Relaxed surfaces of Sr3CuZn2Si3 (Cmcm)

Miller indices refer to the conventional cell with roughly a = 12.7 Å, b = 7.3 Å, c = 8.9 Å. A slab's termination, or an adsorbate's site, needn't be the most stable one. Unless it was free, the lattice is the bulk crystal's, which may come from another functional.

A (001) slab (8 Cu, 24 Si, 24 Sr and 16 Zn atoms), relaxed in r2SCAN:
72
Lattice="7.2892 0 0 0 12.6251 0 0 0 33.7514" pbc="T T F"
Sr 0.019 0 8.078
Sr 7.191 4.237 8.108
Sr 7.191 8.388 8.108
Si 1.254 2.083 9.928
Zn 2.522 4.211 9.887
Si 1.208 6.313 9.939
Zn 2.522 8.414 9.887
Si 1.254 10.542 9.928
Cu 2.434 0 9.969
Si 4.776 0 9.98
Zn 5.987 2.102 10.031
Zn 5.987 10.523 10.031
Si 4.895 4.273 10.14
Cu 6.077 6.313 10.075
Si 4.895 8.352 10.14
Sr 7.285 0 12.287
Sr 3.62 2.065 12.278
Sr 0.025 4.25 12.308
Sr 3.629 6.313 12.299
Sr 0.025 8.375 12.308
Sr 3.62 10.56 12.278
Si 2.472 0 14.575
Cu 4.856 0 14.567
Zn 1.205 2.108 14.578
Si 6.049 2.056 14.578
Zn 4.857 4.202 14.568
Si 2.401 4.252 14.59
Cu 1.215 6.313 14.584
Si 6.127 6.313 14.596
Si 2.401 8.373 14.59
Zn 4.857 8.423 14.568
Zn 1.205 10.517 14.578
Si 6.049 10.57 14.578
Sr 7.285 0 16.88
Sr 3.646 2.066 16.866
Sr 7.288 4.247 16.885
Sr 3.648 6.313 16.871
Sr 7.288 8.378 16.885
Sr 3.646 10.559 16.866
Cu 2.43 0 19.167
Si 4.806 0 19.155
Si 1.244 2.061 19.161
Zn 6.077 2.11 19.183
Zn 2.439 4.205 19.173
Si 4.885 4.257 19.174
Si 1.172 6.313 19.177
Cu 6.078 6.313 19.184
Zn 2.439 8.42 19.173
Si 4.885 8.368 19.174
Zn 6.077 10.515 19.183
Si 1.244 10.564 19.161
Sr 3.62 2.063 21.443
Sr 3.62 10.562 21.443
Sr 0.016 0 21.452
Sr 0.024 4.247 21.473
Sr 3.648 6.313 21.464
Sr 0.024 8.378 21.473
Si 6.039 2.039 23.612
Si 6.039 10.586 23.612
Cu 4.856 0 23.676
Zn 4.947 4.21 23.721
Zn 4.947 8.415 23.721
Si 2.437 0 23.812
Si 2.391 4.23 23.823
Cu 1.21 6.313 23.782
Si 6.158 6.313 23.771
Si 2.391 8.395 23.823
Zn 1.123 2.102 23.864
Zn 1.123 10.523 23.864
Sr 3.743 2.075 25.643
Sr 3.743 10.55 25.643
Sr 3.626 6.313 25.674
